Relaxed structures from a DFT study of these cases:
- MoO2Br2 adsorbed on a full inhibitor layer of acetic acid (bound by AcOH → C2H3O2* + ½ H2; 5.6 per nm²) on bare TiN(100)
- the reaction [C2H3O2]* + MoO2Br2 → Br* + [C2H3O2]MoO2Br* at a full inhibitor layer of acetic acid (bound by AcOH → C2H3O2* + ½ H2; 5.6 per nm²) on bare TiN(100)
- MoO2Br2 adsorbed on a full inhibitor layer of acetic acid (bound by AcOH → C2H3O2* + ½ H2; 5.6 per nm²), less one molecule per cell, on bare TiN(100)
- the reaction MoO2Br2 → MoO2Br* + Br* at a full inhibitor layer of acetic acid (bound by AcOH → C2H3O2* + ½ H2; 5.6 per nm²), less one molecule per cell, on bare TiN(100)
- the reaction [C2H3O2]* + MoO2Br2 → Br* + [C2H3O2]MoO2Br* at a full inhibitor layer of acetic acid (bound by AcOH → C2H3O2* + ½ H2; 5.6 per nm²), less one molecule per cell, on bare TiN(100)

They can include metastable forms and reference structures, such as a clean host or a free molecule. Learned potentials proposed many of the starting structures, and made any amorphous part.

A slab (Br2C20H30MoN80O22Ti80), relaxed in r2SCAN+rVV10 with the first 80 atoms held:
235
Lattice="13.3585 0 0 0 13.3585 0 0 0 30" pbc="T T F"
N 0 0 6
N 6.679 0 6
Ti 4.676 0.668 6
Ti 11.355 0.668 6
N 2.672 1.336 6
N 9.351 1.336 6
Ti 0.668 2.004 6
Ti 7.347 2.004 6
N 5.343 2.672 6
N 12.023 2.672 6
Ti 3.34 3.34 6
Ti 10.019 3.34 6
N 1.336 4.008 6
N 8.015 4.008 6
Ti 6.011 4.676 6
Ti 12.691 4.676 6
N 4.008 5.343 6
N 10.687 5.343 6
Ti 2.004 6.011 6
Ti 8.683 6.011 6
N 0 6.679 6
N 6.679 6.679 6
Ti 4.676 7.347 6
Ti 11.355 7.347 6
N 2.672 8.015 6
N 9.351 8.015 6
Ti 0.668 8.683 6
Ti 7.347 8.683 6
N 5.343 9.351 6
N 12.023 9.351 6
Ti 3.34 10.019 6
Ti 10.019 10.019 6
N 1.336 10.687 6
N 8.015 10.687 6
Ti 6.011 11.355 6
Ti 12.691 11.355 6
N 4.008 12.023 6
N 10.687 12.023 6
Ti 2.004 12.691 6
Ti 8.683 12.691 6
Ti 0 0 8.112
Ti 6.679 0 8.112
N 4.676 0.668 8.112
N 11.355 0.668 8.112
Ti 2.672 1.336 8.112
Ti 9.351 1.336 8.112
N 0.668 2.004 8.112
N 7.347 2.004 8.112
Ti 5.343 2.672 8.112
Ti 12.023 2.672 8.112
N 3.34 3.34 8.112
N 10.019 3.34 8.112
Ti 1.336 4.008 8.112
Ti 8.015 4.008 8.112
N 6.011 4.676 8.112
N 12.691 4.676 8.112
Ti 4.008 5.343 8.112
Ti 10.687 5.343 8.112
N 2.004 6.011 8.112
N 8.683 6.011 8.112
Ti 0 6.679 8.112
Ti 6.679 6.679 8.112
N 4.676 7.347 8.112
N 11.355 7.347 8.112
Ti 2.672 8.015 8.112
Ti 9.351 8.015 8.112
N 0.668 8.683 8.112
N 7.347 8.683 8.112
Ti 5.343 9.351 8.112
Ti 12.023 9.351 8.112
N 3.34 10.019 8.112
N 10.019 10.019 8.112
Ti 1.336 10.687 8.112
Ti 8.015 10.687 8.112
N 6.011 11.355 8.112
N 12.691 11.355 8.112
Ti 4.008 12.023 8.112
Ti 10.687 12.023 8.112
N 2.004 12.691 8.112
N 8.683 12.691 8.112
Ti 4.677 0.673 10.222
Ti 11.354 0.662 10.227
Ti 0.661 2.007 10.225
Ti 7.358 1.993 10.222
Ti 3.34 3.346 10.222
Ti 10.023 3.339 10.228
Ti 6.011 4.676 10.208
Ti 12.69 4.674 10.24
Ti 2 6.012 10.229
Ti 8.683 6.005 10.222
Ti 11.362 7.343 10.225
Ti 4.664 7.358 10.223
Ti 0.669 8.689 10.226
Ti 7.346 8.677 10.223
Ti 3.339 10.023 10.232
Ti 10.012 10.011 10.219
Ti 6.011 11.354 10.218
Ti 12.691 11.355 10.217
Ti 2.011 12.698 10.22
Ti 8.683 12.685 10.233
N 0.002 0 10.254
N 2.671 1.344 10.254
N 9.356 1.331 10.26
N 5.348 2.672 10.25
N 12.02 2.671 10.263
N 1.334 4.008 10.262
N 8.016 4.002 10.252
N 4.007 5.349 10.253
N 10.688 5.342 10.261
N 0.002 6.679 10.262
N 6.674 6.679 10.251
N 2.667 8.02 10.263
N 9.351 8.007 10.255
N 5.342 9.353 10.259
N 12.021 9.35 10.255
N 1.339 10.692 10.258
N 8.013 10.684 10.255
N 4.009 12.026 10.256
N 10.684 12.017 10.257
N 6.681 13.356 10.258
N 6.011 4.676 12.236
N 6.011 11.355 12.245
N 12.69 11.355 12.246
N 11.368 0.632 12.294
N 4.669 0.705 12.282
N 0.645 1.992 12.292
N 7.364 1.973 12.286
N 3.372 3.359 12.291
N 10.005 3.36 12.294
N 2.017 5.989 12.29
N 8.651 5.992 12.294
N 4.657 7.379 12.284
N 11.378 7.359 12.29
N 7.356 8.646 12.284
N 0.655 8.719 12.294
N 9.99 9.994 12.28
N 2.034 12.716 12.279
Ti 9.359 1.317 12.379
Ti 2.68 1.358 12.366
Ti 5.356 2.681 12.358
Ti 12.014 2.67 12.383
Ti 1.336 4.001 12.383
Ti 8.012 4.002 12.361
N 12.691 4.674 12.367
Ti 4.011 5.348 12.364
Ti 10.684 5.347 12.38
Ti 0.005 6.678 12.382
Ti 6.67 6.669 12.362
Ti 2.661 8.034 12.388
Ti 9.343 7.992 12.368
Ti 5.341 9.357 12.379
Ti 12.023 9.357 12.367
N 3.341 10.03 12.362
Ti 1.34 10.704 12.379
Ti 8.013 10.673 12.37
Ti 4.011 12.039 12.373
Ti 10.683 12.004 12.373
N 8.681 12.679 12.362
Ti 0.001 13.353 12.367
Ti 6.682 13.353 12.376
O 9.685 1.478 14.384
O 2.557 1.681 14.382
O 11.696 2.479 14.384
O 5.689 2.817 14.374
O 1.536 3.682 14.382
O 7.702 3.812 14.369
O 4.314 5.554 14.37
O 10.516 5.677 14.381
O 6.323 6.553 14.372
O 0.312 6.857 14.374
O 9.499 7.681 14.388
O 2.324 7.852 14.381
O 5.708 9.484 14.376
O 11.825 9.649 14.374
O 7.729 10.459 14.367
O 1.205 11.058 14.37
O 10.816 11.653 14.378
O 4.299 12.262 14.365
O 0.206 13.065 14.369
O 6.327 13.223 14.38
C 5.265 6.158 14.948
C 10.695 1.971 14.967
C 2.079 2.699 14.965
C 6.73 3.247 14.95
C 10.041 6.692 14.967
C 1.314 7.362 14.967
C 6.752 9.905 14.955
C 11.248 10.614 14.957
C 0.782 12.099 14.953
C 5.281 12.801 14.957
C 6.841 3.044 16.431
C 5.111 6.469 16.403
C 6.859 9.712 16.435
C 11.026 10.498 16.434
C 1.001 12.196 16.429
C 5.175 12.959 16.442
C 10.688 1.981 16.466
C 2.196 2.77 16.457
C 10.17 6.741 16.459
C 1.278 7.411 16.459
H 4.696 7.482 16.467
H 4.552 0.479 16.633
H 7.38 2.104 16.582
H 7.361 8.753 16.595
H 10.091 9.946 16.569
H 2.07 12.372 16.585
H 3.107 3.331 16.686
H 11.146 7.18 16.686
H 10.143 1.12 16.848
H 10.168 2.887 16.79
H 0.924 8.404 16.754
H 2.281 1.776 16.891
H 11.704 2.011 16.853
H 5.859 2.956 16.891
H 1.353 3.314 16.878
H 7.42 3.846 16.887
H 10.147 5.737 16.876
H 4.415 5.783 16.882
H 6.074 6.468 16.91
H 0.598 6.66 16.856
H 2.279 7.288 16.868
H 9.399 7.37 16.899
H 5.872 9.669 16.89
H 11.826 9.933 16.908
H 7.47 10.496 16.879
H 0.762 11.25 16.914
H 10.914 11.48 16.889
H 4.677 12.093 16.875
H 0.427 13.013 16.86
H 6.152 13.117 16.891
O 3.525 9.901 17.214
Mo 2.983 9.825 18.821
O 1.289 9.76 18.914
Br 3.995 7.893 19.895
Br 3.828 11.775 20

A slab (Br2C20H30MoN80O22Ti80, net moment 0.6 μB), relaxed in r2SCAN+rVV10 with the first 80 atoms held:
235
Lattice="13.3585 0 0 0 13.3585 0 0 0 30" pbc="T T F"
N 0 0 6
N 6.679 0 6
Ti 4.676 0.668 6
Ti 11.355 0.668 6
N 2.672 1.336 6
N 9.351 1.336 6
Ti 0.668 2.004 6
Ti 7.347 2.004 6
N 5.343 2.672 6
N 12.023 2.672 6
Ti 3.34 3.34 6
Ti 10.019 3.34 6
N 1.336 4.008 6
N 8.015 4.008 6
Ti 6.011 4.676 6
Ti 12.691 4.676 6
N 4.008 5.343 6
N 10.687 5.343 6
Ti 2.004 6.011 6
Ti 8.683 6.011 6
N 0 6.679 6
N 6.679 6.679 6
Ti 4.676 7.347 6
Ti 11.355 7.347 6
N 2.672 8.015 6
N 9.351 8.015 6
Ti 0.668 8.683 6
Ti 7.347 8.683 6
N 5.343 9.351 6
N 12.023 9.351 6
Ti 3.34 10.019 6
Ti 10.019 10.019 6
N 1.336 10.687 6
N 8.015 10.687 6
Ti 6.011 11.355 6
Ti 12.691 11.355 6
N 4.008 12.023 6
N 10.687 12.023 6
Ti 2.004 12.691 6
Ti 8.683 12.691 6
Ti 0 0 8.112
Ti 6.679 0 8.112
N 4.676 0.668 8.112
N 11.355 0.668 8.112
Ti 2.672 1.336 8.112
Ti 9.351 1.336 8.112
N 0.668 2.004 8.112
N 7.347 2.004 8.112
Ti 5.343 2.672 8.112
Ti 12.023 2.672 8.112
N 3.34 3.34 8.112
N 10.019 3.34 8.112
Ti 1.336 4.008 8.112
Ti 8.015 4.008 8.112
N 6.011 4.676 8.112
N 12.691 4.676 8.112
Ti 4.008 5.343 8.112
Ti 10.687 5.343 8.112
N 2.004 6.011 8.112
N 8.683 6.011 8.112
Ti 0 6.679 8.112
Ti 6.679 6.679 8.112
N 4.676 7.347 8.112
N 11.355 7.347 8.112
Ti 2.672 8.015 8.112
Ti 9.351 8.015 8.112
N 0.668 8.683 8.112
N 7.347 8.683 8.112
Ti 5.343 9.351 8.112
Ti 12.023 9.351 8.112
N 3.34 10.019 8.112
N 10.019 10.019 8.112
Ti 1.336 10.687 8.112
Ti 8.015 10.687 8.112
N 6.011 11.355 8.112
N 12.691 11.355 8.112
Ti 4.008 12.023 8.112
Ti 10.687 12.023 8.112
N 2.004 12.691 8.112
N 8.683 12.691 8.112
Ti 4.677 0.673 10.222
Ti 11.354 0.663 10.227
Ti 0.661 2.008 10.225
Ti 7.358 1.994 10.221
Ti 3.34 3.346 10.221
Ti 10.023 3.34 10.228
Ti 6.011 4.676 10.208
Ti 12.69 4.675 10.24
Ti 2 6.012 10.228
Ti 8.683 6.005 10.222
Ti 11.362 7.343 10.224
Ti 4.665 7.358 10.223
Ti 0.67 8.689 10.226
Ti 7.346 8.677 10.223
Ti 3.34 10.023 10.231
Ti 10.012 10.011 10.22
Ti 6.011 11.354 10.218
Ti 12.691 11.355 10.217
Ti 2.011 12.698 10.219
Ti 8.683 12.686 10.232
N 0.002 0 10.254
N 2.671 1.344 10.255
N 9.356 1.331 10.261
N 5.348 2.672 10.25
N 12.02 2.671 10.263
N 1.334 4.008 10.262
N 8.016 4.002 10.253
N 4.006 5.349 10.254
N 10.688 5.343 10.262
N 0.002 6.679 10.262
N 6.675 6.679 10.252
N 2.667 8.02 10.264
N 9.352 8.007 10.255
N 5.342 9.353 10.259
N 12.021 9.35 10.255
N 1.339 10.692 10.259
N 8.014 10.683 10.256
N 4.009 12.026 10.257
N 10.684 12.017 10.257
N 6.681 13.356 10.258
N 6.011 4.676 12.235
N 6.011 11.355 12.243
N 12.69 11.355 12.244
N 11.368 0.632 12.294
N 4.668 0.706 12.281
N 0.645 1.992 12.291
N 7.364 1.973 12.285
N 3.371 3.359 12.29
N 10.005 3.361 12.294
N 2.016 5.989 12.289
N 8.651 5.992 12.294
N 4.657 7.379 12.284
N 11.378 7.359 12.288
N 7.356 8.645 12.282
N 0.655 8.719 12.293
N 9.99 9.994 12.28
N 2.035 12.716 12.278
Ti 9.359 1.317 12.38
Ti 2.68 1.358 12.368
Ti 5.355 2.681 12.358
Ti 12.014 2.67 12.384
Ti 1.336 4.001 12.383
Ti 8.012 4.002 12.362
N 12.69 4.674 12.368
Ti 4.011 5.348 12.364
Ti 10.684 5.347 12.381
Ti 0.005 6.679 12.382
Ti 6.67 6.669 12.364
Ti 2.661 8.033 12.391
Ti 9.343 7.992 12.369
Ti 5.341 9.357 12.38
Ti 12.023 9.357 12.367
N 3.341 10.03 12.361
Ti 1.34 10.704 12.38
Ti 8.013 10.673 12.371
Ti 4.011 12.039 12.374
Ti 10.683 12.004 12.374
N 8.682 12.679 12.362
Ti 0.001 13.353 12.367
Ti 6.682 13.353 12.377
O 9.687 1.479 14.384
O 2.556 1.682 14.381
O 11.697 2.479 14.383
O 5.687 2.817 14.372
O 1.536 3.683 14.381
O 7.7 3.811 14.368
O 4.314 5.553 14.368
O 10.514 5.677 14.381
O 6.322 6.554 14.371
O 0.309 6.86 14.371
O 9.5 7.682 14.386
O 2.324 7.847 14.381
O 5.71 9.484 14.374
O 11.827 9.65 14.372
O 7.729 10.46 14.366
O 1.206 11.06 14.369
O 10.817 11.654 14.377
O 4.302 12.263 14.363
O 0.206 13.066 14.366
O 6.329 13.223 14.378
C 5.264 6.161 14.948
C 10.696 1.971 14.968
C 2.079 2.7 14.965
C 6.727 3.248 14.95
C 10.04 6.694 14.967
C 1.312 7.359 14.966
C 6.753 9.904 14.956
C 11.251 10.616 14.957
C 0.785 12.102 14.953
C 5.283 12.801 14.957
C 6.838 3.048 16.431
C 5.107 6.472 16.402
C 6.858 9.711 16.435
C 11.039 10.503 16.435
C 1.006 12.203 16.427
C 5.178 12.958 16.44
C 10.689 1.983 16.466
C 2.199 2.772 16.457
C 10.171 6.746 16.458
C 1.274 7.403 16.458
H 4.692 7.484 16.466
H 4.553 0.477 16.633
H 7.377 2.109 16.584
H 7.354 8.749 16.596
H 10.103 9.954 16.575
H 2.075 12.378 16.582
H 3.112 3.331 16.684
H 11.146 7.189 16.683
H 10.144 1.122 16.849
H 10.169 2.889 16.789
H 0.594 6.65 16.849
H 0.917 8.393 16.758
H 2.281 1.779 16.891
H 11.704 2.013 16.854
H 5.856 2.959 16.891
H 1.358 3.32 16.879
H 7.415 3.851 16.886
H 10.154 5.743 16.879
H 4.413 5.787 16.882
H 6.07 6.475 16.91
H 2.274 7.283 16.87
H 9.399 7.372 16.899
H 5.87 9.674 16.889
H 11.84 9.936 16.906
H 7.473 10.492 16.879
H 0.77 11.259 16.917
H 10.932 11.485 16.889
H 4.68 12.091 16.874
H 0.432 13.021 16.856
H 6.154 13.117 16.891
O 3.546 9.917 17.169
Mo 2.981 9.841 18.774
O 1.283 9.772 18.879
Br 4.013 7.915 19.864
Br 3.843 11.778 19.981

A slab (Br2C20H30MoN80O22Ti80), relaxed in r2SCAN+rVV10 with the first 80 atoms held:
235
Lattice="13.3585 0 0 0 13.3585 0 0 0 30" pbc="T T F"
N 0 0 6
N 6.679 0 6
Ti 4.676 0.668 6
Ti 11.355 0.668 6
N 2.672 1.336 6
N 9.351 1.336 6
Ti 0.668 2.004 6
Ti 7.347 2.004 6
N 5.343 2.672 6
N 12.023 2.672 6
Ti 3.34 3.34 6
Ti 10.019 3.34 6
N 1.336 4.008 6
N 8.015 4.008 6
Ti 6.011 4.676 6
Ti 12.691 4.676 6
N 4.008 5.343 6
N 10.687 5.343 6
Ti 2.004 6.011 6
Ti 8.683 6.011 6
N 0 6.679 6
N 6.679 6.679 6
Ti 4.676 7.347 6
Ti 11.355 7.347 6
N 2.672 8.015 6
N 9.351 8.015 6
Ti 0.668 8.683 6
Ti 7.347 8.683 6
N 5.343 9.351 6
N 12.023 9.351 6
Ti 3.34 10.019 6
Ti 10.019 10.019 6
N 1.336 10.687 6
N 8.015 10.687 6
Ti 6.011 11.355 6
Ti 12.691 11.355 6
N 4.008 12.023 6
N 10.687 12.023 6
Ti 2.004 12.691 6
Ti 8.683 12.691 6
Ti 0 0 8.112
Ti 6.679 0 8.112
N 4.676 0.668 8.112
N 11.355 0.668 8.112
Ti 2.672 1.336 8.112
Ti 9.351 1.336 8.112
N 0.668 2.004 8.112
N 7.347 2.004 8.112
Ti 5.343 2.672 8.112
Ti 12.023 2.672 8.112
N 3.34 3.34 8.112
N 10.019 3.34 8.112
Ti 1.336 4.008 8.112
Ti 8.015 4.008 8.112
N 6.011 4.676 8.112
N 12.691 4.676 8.112
Ti 4.008 5.343 8.112
Ti 10.687 5.343 8.112
N 2.004 6.011 8.112
N 8.683 6.011 8.112
Ti 0 6.679 8.112
Ti 6.679 6.679 8.112
N 4.676 7.347 8.112
N 11.355 7.347 8.112
Ti 2.672 8.015 8.112
Ti 9.351 8.015 8.112
N 0.668 8.683 8.112
N 7.347 8.683 8.112
Ti 5.343 9.351 8.112
Ti 12.023 9.351 8.112
N 3.34 10.019 8.112
N 10.019 10.019 8.112
Ti 1.336 10.687 8.112
Ti 8.015 10.687 8.112
N 6.011 11.355 8.112
N 12.691 11.355 8.112
Ti 4.008 12.023 8.112
Ti 10.687 12.023 8.112
N 2.004 12.691 8.112
N 8.683 12.691 8.112
Ti 4.672 0.674 10.22
Ti 11.347 0.655 10.24
Ti 0.675 2.002 10.23
Ti 7.36 1.993 10.22
N 5.348 2.672 10.249
Ti 3.339 3.348 10.216
Ti 10.012 3.342 10.239
Ti 6.018 4.675 10.211
Ti 12.692 4.688 10.242
Ti 1.999 6.011 10.227
Ti 8.687 6.002 10.224
Ti 11.358 7.34 10.226
Ti 4.664 7.356 10.221
Ti 0.666 8.686 10.224
Ti 7.345 8.673 10.219
Ti 3.341 10.023 10.229
Ti 10.014 10.016 10.219
Ti 6.012 11.353 10.214
Ti 12.692 11.362 10.218
Ti 2.006 12.7 10.22
Ti 8.682 12.687 10.226
N -0.001 0.004 10.264
N 2.674 1.343 10.254
N 9.356 1.332 10.256
N 12.022 2.672 10.26
N 1.332 4.008 10.264
N 8.016 4.001 10.255
N 4.008 5.349 10.251
N 10.688 5.34 10.274
N 0.002 6.683 10.262
N 6.676 6.677 10.253
N 2.666 8.019 10.262
N 9.351 8.008 10.252
N 5.342 9.352 10.256
N 12.02 9.352 10.257
N 1.338 10.691 10.251
N 8.013 10.682 10.252
N 4.008 12.025 10.252
N 10.684 12.017 10.255
N 6.678 13.356 10.255
N 6.011 4.675 12.237
N 6.009 11.354 12.242
N 12.689 11.359 12.244
N 4.67 0.703 12.281
N 0.649 1.996 12.307
N 7.351 1.973 12.27
Ti 12.013 2.672 12.269
N 3.376 3.357 12.275
N 2.016 5.991 12.29
N 8.651 5.991 12.293
N 4.657 7.378 12.283
N 11.378 7.363 12.287
N 7.354 8.646 12.281
N 0.655 8.721 12.288
N 9.989 9.998 12.281
N 2.036 12.716 12.276
N 8.672 12.661 12.323
N 11.365 0.659 12.356
Ti 9.357 1.316 12.385
Ti 2.678 1.357 12.373
Ti 5.356 2.677 12.361
N 10.022 3.342 12.36
Ti 1.343 4.007 12.389
Ti 8.018 3.992 12.369
N 12.693 4.675 12.37
Ti 4.014 5.348 12.356
Ti 10.683 5.347 12.417
Ti 0.003 6.68 12.388
Ti 6.67 6.665 12.363
Ti 2.663 8.031 12.385
Ti 9.338 8.004 12.366
Ti 5.341 9.356 12.37
Ti 12.017 9.363 12.369
N 3.343 10.027 12.357
Ti 1.341 10.695 12.361
Ti 8.012 10.675 12.363
Ti 4.01 12.036 12.361
Ti 10.681 12.012 12.37
Ti 6.674 13.349 12.368
Ti 0 13.355 12.393
O 1.254 11.013 14.348
O 9.225 1.155 14.371
O 2.604 1.692 14.387
O 5.674 2.824 14.372
O 1.641 3.717 14.363
O 7.687 3.814 14.365
O 4.31 5.55 14.362
O 10.504 5.751 14.385
O 6.315 6.559 14.376
O 0.306 6.889 14.365
O 9.494 7.75 14.364
O 2.328 7.863 14.393
O 5.703 9.492 14.385
O 11.844 9.691 14.381
O 7.725 10.467 14.365
O 10.818 11.688 14.372
O 4.284 12.254 14.368
O 0.274 13.028 14.387
O 6.311 13.219 14.383
C 5.25 6.17 14.941
C 0.908 12.078 14.939
C 2.185 2.746 14.96
C 6.696 3.299 14.955
C 10.077 6.792 14.963
C 1.301 7.393 14.968
C 6.751 9.914 14.954
C 11.308 10.681 14.962
C 5.258 12.811 14.953
C 9.862 1.313 15.441
O 10.963 1.945 15.467
O 12.523 4.035 15.69
H 8.394 0.132 16.413
C 2.373 2.856 16.44
C 5.065 6.509 16.387
C 10.276 6.905 16.437
H 4.669 7.528 16.413
C 6.876 9.722 16.435
C 1.311 12.231 16.367
H 2.178 12.898 16.375
C 5.132 13.026 16.432
C 6.722 3.246 16.452
C 1.22 7.437 16.46
C 11.236 10.679 16.459
H 4.611 0.62 16.573
H 3.437 3.029 16.626
H 7.412 8.782 16.592
C 9.269 0.719 16.68
H 11.327 6.72 16.668
H 0.397 8.1 16.738
H 10.184 10.603 16.743
H 6.66 2.201 16.76
H 1.793 3.681 16.846
H 5.838 3.748 16.849
H 7.631 3.697 16.843
H 0.964 6.445 16.837
H 9.968 7.884 16.794
H 1.596 11.27 16.791
H 11.606 11.631 16.844
H 2.092 1.925 16.932
H 4.339 5.847 16.854
H 9.714 6.114 16.935
H 6.015 6.498 16.918
H 2.145 7.798 16.9
H 5.899 9.648 16.907
H 11.792 9.848 16.884
H 7.464 10.525 16.876
H 4.531 12.24 16.885
H 0.523 12.711 16.943
H 6.109 13.093 16.905
Mo 11.69 3.294 16.958
H 10.016 0.103 17.178
O 10.099 3.861 17.159
H 9.006 1.517 17.378
Br 12.452 1.206 18.144
Br 12.756 4.636 18.779

A slab (Br2C20H30MoN80O22Ti80), relaxed in r2SCAN+rVV10 with the first 80 atoms held:
235
Lattice="13.3585 0 0 0 13.3585 0 0 0 30" pbc="T T F"
N 0 0 6
N 6.679 0 6
Ti 4.676 0.668 6
Ti 11.355 0.668 6
N 2.672 1.336 6
N 9.351 1.336 6
Ti 0.668 2.004 6
Ti 7.347 2.004 6
N 5.343 2.672 6
N 12.023 2.672 6
Ti 3.34 3.34 6
Ti 10.019 3.34 6
N 1.336 4.008 6
N 8.015 4.008 6
Ti 6.011 4.676 6
Ti 12.691 4.676 6
N 4.008 5.343 6
N 10.687 5.343 6
Ti 2.004 6.011 6
Ti 8.683 6.011 6
N 0 6.679 6
N 6.679 6.679 6
Ti 4.676 7.347 6
Ti 11.355 7.347 6
N 2.672 8.015 6
N 9.351 8.015 6
Ti 0.668 8.683 6
Ti 7.347 8.683 6
N 5.343 9.351 6
N 12.023 9.351 6
Ti 3.34 10.019 6
Ti 10.019 10.019 6
N 1.336 10.687 6
N 8.015 10.687 6
Ti 6.011 11.355 6
Ti 12.691 11.355 6
N 4.008 12.023 6
N 10.687 12.023 6
Ti 2.004 12.691 6
Ti 8.683 12.691 6
Ti 0 0 8.112
Ti 6.679 0 8.112
N 4.676 0.668 8.112
N 11.355 0.668 8.112
Ti 2.672 1.336 8.112
Ti 9.351 1.336 8.112
N 0.668 2.004 8.112
N 7.347 2.004 8.112
Ti 5.343 2.672 8.112
Ti 12.023 2.672 8.112
N 3.34 3.34 8.112
N 10.019 3.34 8.112
Ti 1.336 4.008 8.112
Ti 8.015 4.008 8.112
N 6.011 4.676 8.112
N 12.691 4.676 8.112
Ti 4.008 5.343 8.112
Ti 10.687 5.343 8.112
N 2.004 6.011 8.112
N 8.683 6.011 8.112
Ti 0 6.679 8.112
Ti 6.679 6.679 8.112
N 4.676 7.347 8.112
N 11.355 7.347 8.112
Ti 2.672 8.015 8.112
Ti 9.351 8.015 8.112
N 0.668 8.683 8.112
N 7.347 8.683 8.112
Ti 5.343 9.351 8.112
Ti 12.023 9.351 8.112
N 3.34 10.019 8.112
N 10.019 10.019 8.112
Ti 1.336 10.687 8.112
Ti 8.015 10.687 8.112
N 6.011 11.355 8.112
N 12.691 11.355 8.112
Ti 4.008 12.023 8.112
Ti 10.687 12.023 8.112
N 2.004 12.691 8.112
N 8.683 12.691 8.112
Ti 4.671 0.669 10.226
Ti 11.356 0.663 10.227
Ti 0.662 2.001 10.23
Ti 7.357 1.995 10.214
N 5.348 2.67 10.247
Ti 3.341 3.343 10.218
Ti 10.022 3.34 10.224
N 8.016 4.003 10.246
Ti 6.012 4.676 10.203
Ti 12.69 4.676 10.232
N 4.008 5.348 10.249
Ti 2 6.01 10.219
Ti 8.683 6.006 10.216
N 6.674 6.68 10.247
Ti 11.361 7.347 10.224
Ti 4.665 7.36 10.219
Ti 0.668 8.687 10.236
Ti 7.347 8.68 10.221
Ti 3.34 10.028 10.248
Ti 10.014 10.014 10.218
Ti 6.004 11.355 10.221
Ti 12.696 11.361 10.244
Ti 2.012 12.694 10.242
Ti 8.687 12.686 10.23
N 0.006 -0.001 10.263
N 2.67 1.341 10.26
N 9.357 1.332 10.258
N 12.022 2.672 10.26
N 1.334 4.006 10.254
N 10.688 5.344 10.256
N 0.001 6.679 10.259
N 2.667 8.02 10.262
N 9.351 8.008 10.253
N 5.342 9.354 10.258
N 12.021 9.354 10.259
N 1.339 10.691 10.267
N 8.011 10.686 10.253
N 4.006 12.026 10.273
N 10.688 12.018 10.258
N 6.681 13.356 10.251
N 6.013 4.675 12.23
N 6.012 11.356 12.245
N 11.357 0.643 12.285
N 4.671 0.707 12.284
N 0.652 2.012 12.291
N 7.367 1.977 12.275
Ti 5.36 2.676 12.35
N 3.376 3.365 12.279
N 10.003 3.364 12.283
Ti 8.012 4.004 12.348
N 2.017 5.98 12.263
N 8.651 5.992 12.283
N 4.661 7.374 12.281
N 11.374 7.354 12.293
N 7.357 8.646 12.283
N 0.652 8.696 12.297
N 9.978 10 12.259
N 12.7 11.357 12.306
Ti 0.014 0.006 12.375
Ti 9.359 1.32 12.378
Ti 2.679 1.365 12.378
Ti 12.013 2.673 12.372
Ti 1.332 4.009 12.371
N 12.689 4.676 12.353
Ti 4.02 5.337 12.354
Ti 10.686 5.349 12.37
Ti 0.001 6.686 12.382
Ti 6.669 6.673 12.352
Ti 2.67 8.01 12.383
Ti 9.335 7.986 12.364
Ti 5.335 9.36 12.377
Ti 12.009 9.358 12.374
N 3.348 10.023 12.377
Ti 1.346 10.691 12.351
Ti 8.013 10.671 12.366
Ti 4.015 12.047 12.411
Ti 10.69 12.018 12.376
N 2.022 12.703 12.352
N 8.683 12.684 12.359
Ti 6.699 13.355 12.359
O 6.393 13.28 14.345
O 13.348 0.123 14.394
O 9.658 1.557 14.387
O 2.619 1.779 14.374
O 11.652 2.593 14.38
O 5.687 2.838 14.371
O 1.552 3.752 14.378
O 7.695 3.846 14.362
O 4.336 5.529 14.371
O 10.497 5.656 14.38
O 6.328 6.564 14.367
O 0.348 6.786 14.37
O 9.453 7.647 14.383
O 2.414 7.659 14.362
O 5.693 9.497 14.378
O 11.609 9.578 14.353
O 7.715 10.471 14.367
O 10.749 11.648 14.38
O 4.362 12.337 14.411
C 10.588 2.211 14.946
C 6.695 3.337 14.947
C 5.271 6.167 14.939
C 1.414 7.154 14.95
C 11.053 10.551 14.937
C 2.148 2.796 14.958
C 9.997 6.661 14.963
C 6.725 9.943 14.957
C 5.327 12.954 14.95
Br 1.092 10.315 15.083
C 0.328 13.272 15.567
O 1.55 13.053 15.907
H 11.652 13.335 16.209
C 10.378 2.61 16.376
C 2.333 2.899 16.442
C 6.726 3.325 16.448
H 9.678 3.449 16.355
C 5.098 6.518 16.385
C 1.509 6.936 16.425
H 4.587 7.486 16.408
H 9.939 9.601 16.436
C 6.796 9.82 16.448
C 10.711 10.372 16.383
C 5.221 13.34 16.391
H 4.299 0.548 16.533
C 10.095 6.707 16.459
H 3.29 3.402 16.611
H 2.005 5.973 16.575
C 12.646 13.329 16.646
H 6.08 0.576 16.684
H 10.975 7.306 16.709
H 7.261 8.855 16.67
H 7.386 2.513 16.763
H 11.308 2.937 16.834
H 7.151 4.257 16.821
H 10.332 11.293 16.816
H 9.919 1.799 16.941
H 2.374 1.914 16.904
H 5.736 3.153 16.863
H 1.545 3.507 16.883
H 10.23 5.709 16.87
H 4.473 5.79 16.898
H 6.061 6.627 16.878
H 0.518 6.891 16.87
H 9.221 7.194 16.888
H 2.106 7.718 16.889
H 5.798 9.837 16.881
H 11.586 10.013 16.927
H 7.423 10.606 16.865
H 5.15 12.447 17.012
O 3.592 10.861 17.08
H 12.811 0.872 17.241
Mo 2.091 11.604 17.241
H 12.743 12.477 17.326
O 2.304 12.825 18.409
Br 0.731 10.081 18.605
